Relaxed structures from a DFT study of Mo(C6H6)2 adsorbed on amorphous Si3N4 with 4.3 NH2 and 4.3 NH per nm²

They can include metastable forms and reference structures, such as a clean host or a free molecule. Learned potentials proposed many of the starting structures, and made any amorphous part.

A slab (C12H40MoN46Si31), relaxed in r2SCAN+rVV10 with the first 39 atoms held:
130
Lattice="10.7284 0 0 0.5929 10.8538 0 0 0 30" pbc="T T F"
H 2.188 4.547 5
H 5.754 2.33 5.18
H 10.494 4.261 5.169
H 3.997 7.335 5.398
H 6.981 8.052 5.417
H 3.483 2.948 5.589
H 6.258 10.457 5.727
H 5.228 4.859 5.786
Si 1.007 4.577 5.898
H 1.956 8.568 6.009
H 10.335 1.802 6.179
N 3.734 6.919 6.282
Si 5.192 1.868 6.478
N 3.711 2.662 6.536
N 8.811 6.255 6.483
H 2.967 10.382 6.474
N 5.474 0.144 6.553
H 8.732 0.884 6.606
H 11.187 8.916 6.608
N 0.959 6.191 6.706
Si 7.428 7.49 6.714
N 8.138 0.096 6.828
Si 4.791 5.75 6.882
Si 2.231 7.385 6.867
N 10.335 8.554 7.019
N 1.193 3.546 7.276
Si 10.277 6.88 7.401
N 3.258 10.443 7.433
Si 10.619 2.415 7.501
N 6.178 6.616 7.522
Si 6.697 0.455 7.707
N 6.376 2.136 7.84
Si 2.889 3.427 7.774
Si 9.291 9.658 7.783
Si 8.696 4.95 7.914
N 7.897 8.588 7.904
N 9.094 3.269 7.985
N 3.942 4.813 8.137
N 2.371 7.853 8.543
Si 2.262 0.795 8.616
N 0.539 1.139 8.56
Si 3.484 9.26 8.629
Si 7.496 3.029 8.838
N 9.803 5.96 8.788
N 7.274 4.741 8.893
N 3.079 2.26 8.995
N 4.979 8.625 8.998
Si 6.637 8.917 9.039
Si 6.422 6.199 9.216
N 7.098 10.531 9.343
N 9.639 10.526 9.313
Si 3.914 5.098 9.822
N 3.429 10.559 9.808
Si 10.522 0.268 9.892
Si 1.961 7.069 10.1
N 7.03 7.59 10.101
N 5.01 6.283 10.249
N 2.287 5.347 10.26
N 7.787 2.46 10.459
Si 10.04 5.744 10.451
Si 8.42 10.341 10.509
Si 3.652 2.446 10.62
N 4.626 3.794 10.599
Si 4.702 7.944 10.614
N 0.968 9.678 10.583
N 10.529 4.112 10.83
N 11.108 7.057 10.76
N 3.033 7.993 11.142
N 4.742 1.27 11.241
N 10.476 1.351 11.269
Si 9.434 2.773 11.273
Si 4.38 10.706 11.263
Si 1.469 4.259 11.391
Si 10.635 8.584 11.413
N 8.955 8.864 11.368
Si 6.449 1.777 11.543
H 5.074 4.026 11.479
N 8.733 6.029 11.518
Si 7.914 7.51 11.545
N 2.219 2.687 11.572
N 5.261 9.276 11.591
Si 2.14 9.374 11.822
N 7.383 0.391 11.9
Si 1.266 1.395 12.222
H 8.555 5.311 12.212
N 2.943 10.832 12.314
H 5.769 9.122 12.456
H 7.833 10.664 12.715
N 6.193 2.863 12.839
N 9.006 3.207 12.905
N 0.852 8.842 12.858
N 1.635 4.952 12.951
N 7.027 7.635 13.037
H 1.347 5.904 13.126
H 6.91 3.476 13.194
H 6.327 6.922 13.21
H 8.574 2.451 13.427
H 5.367 2.791 13.409
H 9.855 3.454 13.405
H 1.435 4.367 13.749
H 0.938 8.231 13.662
N 0.784 1.822 13.835
H 10.051 6.487 13.942
H 3.072 7.213 13.881
H 7.618 7.69 13.859
H 10.731 1.27 14.17
H 1.543 1.705 14.497
H 9.783 8.769 14.948
C 10.101 6.62 15.019
C 3.021 7.277 14.963
H 2.674 9.42 15.001
H 3.319 5.152 15.237
H 10.475 4.515 15.415
C 9.927 7.907 15.592
C 2.802 8.524 15.599
C 3.172 6.102 15.737
C 10.334 5.498 15.851
Mo 1.187 7.069 16.349
C 9.978 8.068 16.998
C 2.745 8.595 17.012
C 3.119 6.173 17.151
C 10.384 5.66 17.258
H 9.855 9.051 17.437
H 2.569 9.545 17.502
H 3.228 5.273 17.745
C 10.204 6.943 17.831
C 2.909 7.421 17.788
H 10.575 4.804 17.895
H 10.258 7.069 18.906
H 2.851 7.475 18.869

A slab (C12H40MoN46Si31), relaxed in r2SCAN+rVV10 with the first 39 atoms held:
130
Lattice="10.7284 0 0 0.5929 10.8538 0 0 0 30" pbc="T T F"
H 2.188 4.547 5
H 5.754 2.33 5.18
H 10.494 4.261 5.169
H 3.997 7.335 5.398
H 6.981 8.052 5.417
H 3.483 2.948 5.589
H 6.258 10.457 5.727
H 5.228 4.859 5.786
Si 1.007 4.577 5.898
H 1.956 8.568 6.009
H 10.335 1.802 6.179
N 3.734 6.919 6.282
Si 5.192 1.868 6.478
N 3.711 2.662 6.536
N 8.811 6.255 6.483
H 2.967 10.382 6.474
N 5.474 0.144 6.553
H 8.732 0.884 6.606
H 11.187 8.916 6.608
N 0.959 6.191 6.706
Si 7.428 7.49 6.714
N 8.138 0.096 6.828
Si 4.791 5.75 6.882
Si 2.231 7.385 6.867
N 10.335 8.554 7.019
N 1.193 3.546 7.276
Si 10.277 6.88 7.401
N 3.258 10.443 7.433
Si 10.619 2.415 7.501
N 6.178 6.616 7.522
Si 6.697 0.455 7.707
N 6.376 2.136 7.84
Si 2.889 3.427 7.774
Si 9.291 9.658 7.783
Si 8.696 4.95 7.914
N 7.897 8.588 7.904
N 9.094 3.269 7.985
N 3.942 4.813 8.137
N 2.371 7.853 8.543
Si 2.256 0.796 8.612
N 0.535 1.144 8.566
Si 3.473 9.261 8.639
Si 7.491 3.033 8.843
N 9.796 5.969 8.79
N 7.276 4.75 8.9
N 3.079 2.26 8.992
N 4.975 8.639 8.991
Si 6.624 8.93 9.01
Si 6.405 6.203 9.219
N 7.099 10.533 9.341
N 9.644 10.523 9.302
Si 3.913 5.083 9.82
N 3.399 10.564 9.812
Si 10.52 0.265 9.896
Si 1.997 7.073 10.109
N 6.938 7.639 10.15
N 4.994 6.273 10.229
N 2.294 5.342 10.263
N 7.77 2.462 10.466
Si 10.056 5.75 10.451
Si 8.43 10.299 10.489
Si 3.641 2.434 10.619
N 4.628 3.779 10.612
Si 4.78 7.947 10.631
N 0.96 9.674 10.596
N 10.528 4.109 10.812
N 0.411 7.046 10.759
N 3.075 8.018 11.14
N 4.721 1.245 11.229
N 10.446 1.348 11.277
Si 9.422 2.784 11.27
N 8.963 8.823 11.315
Si 4.329 10.7 11.279
Si 1.466 4.254 11.385
Si 10.639 8.56 11.409
Si 6.427 1.744 11.532
H 5.024 4.054 11.502
N 8.758 6.043 11.529
N 2.204 2.674 11.565
Si 7.894 7.491 11.569
N 5.22 9.282 11.697
Si 2.129 9.361 11.836
H 6.184 9.566 11.848
N 7.274 0.287 11.86
H 8.5 5.268 12.133
Si 1.241 1.395 12.228
N 2.908 10.831 12.327
H 8.152 10.835 12.777
N 6.221 2.743 12.905
N 8.991 3.265 12.881
N 1.633 4.938 12.941
N 0.843 8.814 12.863
N 6.983 7.412 13.012
H 6.791 3.551 13.096
H 1.385 5.897 13.131
H 6.222 8.028 13.254
H 8.463 2.604 13.438
H 5.323 2.763 13.359
H 9.826 3.514 13.402
H 1.466 4.355 13.748
H 3.167 7.19 13.743
H 0.939 8.191 13.658
N 0.76 1.833 13.835
H 7.422 7.015 13.83
H 10.112 6.399 14.039
H 10.679 1.321 14.166
H 1.505 1.695 14.509
C 3.166 7.241 14.827
H 2.784 9.377 14.907
H 3.523 5.121 15.06
C 10.242 6.518 15.112
H 9.866 8.655 15.094
H 10.681 4.414 15.453
C 2.959 8.477 15.487
C 3.384 6.062 15.579
C 10.087 7.793 15.713
C 10.557 5.39 15.91
Mo 1.416 6.983 16.317
C 2.982 8.534 16.902
C 3.41 6.119 16.994
C 10.241 7.939 17.113
C 10.707 5.536 17.311
H 2.817 9.477 17.41
H 3.572 5.217 17.572
H 10.133 8.914 17.572
C 3.213 7.357 17.655
H 10.958 4.677 17.922
C 10.547 6.81 17.913
H 3.219 7.399 18.738
H 10.678 6.923 18.982

A slab (C12H40MoN46Si31), relaxed in r2SCAN+rVV10 with the first 39 atoms held:
130
Lattice="10.7284 0 0 0.5929 10.8538 0 0 0 30" pbc="T T F"
H 2.188 4.547 5
H 5.754 2.33 5.18
H 10.494 4.261 5.169
H 3.997 7.335 5.398
H 6.981 8.052 5.417
H 3.483 2.948 5.589
H 6.258 10.457 5.727
H 5.228 4.859 5.786
Si 1.007 4.577 5.898
H 1.956 8.568 6.009
H 10.335 1.802 6.179
N 3.734 6.919 6.282
Si 5.192 1.868 6.478
N 3.711 2.662 6.536
N 8.811 6.255 6.483
H 2.967 10.382 6.474
N 5.474 0.144 6.553
H 8.732 0.884 6.606
H 11.187 8.916 6.608
N 0.959 6.191 6.706
Si 7.428 7.49 6.714
N 8.138 0.096 6.828
Si 4.791 5.75 6.882
Si 2.231 7.385 6.867
N 10.335 8.554 7.019
N 1.193 3.546 7.276
Si 10.277 6.88 7.401
N 3.258 10.443 7.433
Si 10.619 2.415 7.501
N 6.178 6.616 7.522
Si 6.697 0.455 7.707
N 6.376 2.136 7.84
Si 2.889 3.427 7.774
Si 9.291 9.658 7.783
Si 8.696 4.95 7.914
N 7.897 8.588 7.904
N 9.094 3.269 7.985
N 3.942 4.813 8.137
N 2.371 7.853 8.543
Si 2.255 0.796 8.613
N 0.534 1.141 8.565
Si 3.475 9.261 8.638
Si 7.493 3.032 8.844
N 9.79 5.978 8.787
N 7.277 4.749 8.9
N 3.069 2.265 9.002
N 4.977 8.64 8.985
Si 6.625 8.932 9.009
Si 6.407 6.203 9.218
N 7.103 10.534 9.342
N 9.648 10.518 9.303
Si 3.917 5.08 9.822
N 3.402 10.564 9.81
Si 10.521 0.265 9.899
Si 2.001 7.07 10.109
N 4.997 6.272 10.227
N 6.936 7.643 10.151
N 2.302 5.338 10.281
Si 10.051 5.753 10.443
N 7.775 2.459 10.466
Si 8.435 10.292 10.49
Si 3.638 2.439 10.632
N 4.631 3.778 10.613
Si 4.791 7.947 10.624
N 0.956 9.677 10.613
N 10.524 4.106 10.769
N 0.416 7.04 10.761
N 3.082 8.021 11.13
N 4.725 1.25 11.234
N 10.453 1.355 11.274
Si 9.43 2.79 11.263
N 8.969 8.817 11.32
Si 4.336 10.701 11.275
Si 1.437 4.249 11.387
Si 10.646 8.55 11.423
Si 6.436 1.741 11.532
H 5.068 4.036 11.489
N 8.756 6.039 11.523
N 2.207 2.688 11.6
Si 7.894 7.488 11.572
N 5.226 9.283 11.692
Si 2.139 9.361 11.836
N 7.28 0.283 11.861
H 6.188 9.564 11.855
H 8.506 5.265 12.132
Si 1.239 1.387 12.246
N 2.92 10.831 12.324
H 8.155 10.826 12.777
N 6.238 2.761 12.885
N 9.034 3.295 12.877
N 0.869 8.788 12.874
N 1.363 4.915 12.967
N 6.979 7.413 13.008
H 6.868 3.509 13.127
H 1.361 5.916 13.089
H 9.867 3.655 13.341
H 3.44 6.925 13.309
H 6.196 7.997 13.254
H 5.384 2.738 13.416
H 8.594 2.616 13.485
H 1.014 8.134 13.633
H 1.885 4.474 13.708
H 7.356 6.927 13.807
N 0.743 1.737 13.86
H 10.587 1.321 14.119
C 3.729 6.99 14.352
H 3.494 9.15 14.454
H 1.43 1.467 14.552
H 4.058 4.857 14.561
H 10.548 6.495 14.594
C 3.766 8.25 14.998
C 4.084 5.818 15.063
C 10.971 6.575 15.59
H 10.77 8.735 15.702
H 0.59 4.441 15.757
Mo 2.43 6.865 16.25
C 11.082 7.837 16.225
C 0.668 5.401 16.257
C 4.485 5.903 16.419
C 4.163 8.337 16.355
H 4.184 9.299 16.854
H 4.752 5.007 16.967
C 4.529 7.165 17.063
C 0.882 7.923 17.535
C 1.196 5.487 17.569
H 0.984 8.887 18.02
H 1.531 4.593 18.08
H 4.824 7.231 18.104
C 1.3 6.748 18.209
H 1.718 6.815 19.206

A slab (C12H40MoN46Si31), relaxed in r2SCAN+rVV10 with the first 39 atoms held:
130
Lattice="10.7284 0 0 0.5929 10.8538 0 0 0 30" pbc="T T F"
H 2.188 4.547 5
H 5.754 2.33 5.18
H 10.494 4.261 5.169
H 3.997 7.335 5.398
H 6.981 8.052 5.417
H 3.483 2.948 5.589
H 6.258 10.457 5.727
H 5.228 4.859 5.786
Si 1.007 4.577 5.898
H 1.956 8.568 6.009
H 10.335 1.802 6.179
N 3.734 6.919 6.282
Si 5.192 1.868 6.478
N 3.711 2.662 6.536
N 8.811 6.255 6.483
H 2.967 10.382 6.474
N 5.474 0.144 6.553
H 8.732 0.884 6.606
H 11.187 8.916 6.608
N 0.959 6.191 6.706
Si 7.428 7.49 6.714
N 8.138 0.096 6.828
Si 4.791 5.75 6.882
Si 2.231 7.385 6.867
N 10.335 8.554 7.019
N 1.193 3.546 7.276
Si 10.277 6.88 7.401
N 3.258 10.443 7.433
Si 10.619 2.415 7.501
N 6.178 6.616 7.522
Si 6.697 0.455 7.707
N 6.376 2.136 7.84
Si 2.889 3.427 7.774
Si 9.291 9.658 7.783
Si 8.696 4.95 7.914
N 7.897 8.588 7.904
N 9.094 3.269 7.985
N 3.942 4.813 8.137
N 2.371 7.853 8.543
Si 2.262 0.795 8.618
N 0.54 1.136 8.559
Si 3.487 9.26 8.628
Si 7.497 3.029 8.838
N 9.793 5.973 8.784
N 7.275 4.74 8.893
N 3.069 2.267 9.008
N 4.983 8.626 8.991
Si 6.64 8.919 9.039
Si 6.425 6.2 9.217
N 7.104 10.531 9.345
N 9.646 10.522 9.313
Si 3.919 5.091 9.824
N 3.431 10.558 9.807
Si 10.525 0.269 9.897
Si 1.967 7.062 10.097
N 7.027 7.594 10.109
N 5.012 6.28 10.245
N 2.296 5.338 10.277
Si 10.033 5.745 10.44
N 7.789 2.457 10.457
Si 8.43 10.335 10.51
Si 3.648 2.45 10.636
N 4.63 3.792 10.607
Si 4.714 7.944 10.607
N 0.965 9.683 10.611
N 10.519 4.106 10.77
N 0.386 7.047 10.76
N 3.04 7.995 11.127
N 4.745 1.271 11.247
N 10.482 1.358 11.267
Si 9.439 2.779 11.267
Si 4.386 10.704 11.26
Si 1.43 4.247 11.383
Si 10.647 8.569 11.427
N 8.97 8.859 11.369
Si 6.458 1.773 11.54
H 5.102 4.015 11.479
N 8.73 6.024 11.513
N 2.222 2.701 11.614
Si 7.923 7.511 11.551
N 5.262 9.274 11.588
Si 2.152 9.369 11.826
N 7.388 0.384 11.899
Si 1.263 1.386 12.245
H 8.585 5.323 12.231
N 2.956 10.829 12.313
H 5.808 9.123 12.431
H 7.852 10.663 12.72
N 6.216 2.881 12.824
N 9.056 3.247 12.898
N 0.883 8.798 12.875
N 1.307 4.919 12.963
H 1.201 5.922 13.021
N 7.059 7.672 13.044
H 6.977 3.442 13.18
H 3.425 6.732 13.154
H 9.9 3.605 13.345
H 6.358 6.983 13.294
H 8.702 2.495 13.478
H 5.475 2.713 13.484
H 1.036 8.124 13.614
H 1.949 4.61 13.678
N 0.755 1.712 13.862
H 7.645 7.836 13.853
H 10.652 1.198 14.123
C 3.862 6.772 14.145
H 4.154 4.627 14.282
H 3.702 8.937 14.307
H 1.473 1.503 14.545
C 4.275 5.579 14.789
H 10.76 6.487 14.813
C 4.019 8.021 14.797
H 0.806 4.351 15.807
C 0.563 6.504 15.759
H 0.498 8.665 15.97
C 4.847 5.631 16.085
C 4.596 8.075 16.089
Mo 2.819 6.658 16.183
C 0.991 5.282 16.331
C 0.81 7.73 16.423
H 5.156 4.719 16.582
H 4.708 9.027 16.594
C 5.012 6.882 16.732
C 1.658 5.286 17.581
H 5.439 6.923 17.727
C 1.478 7.734 17.672
H 1.994 4.354 18.02
H 1.679 8.671 18.178
C 1.899 6.511 18.253
H 2.419 6.515 19.203
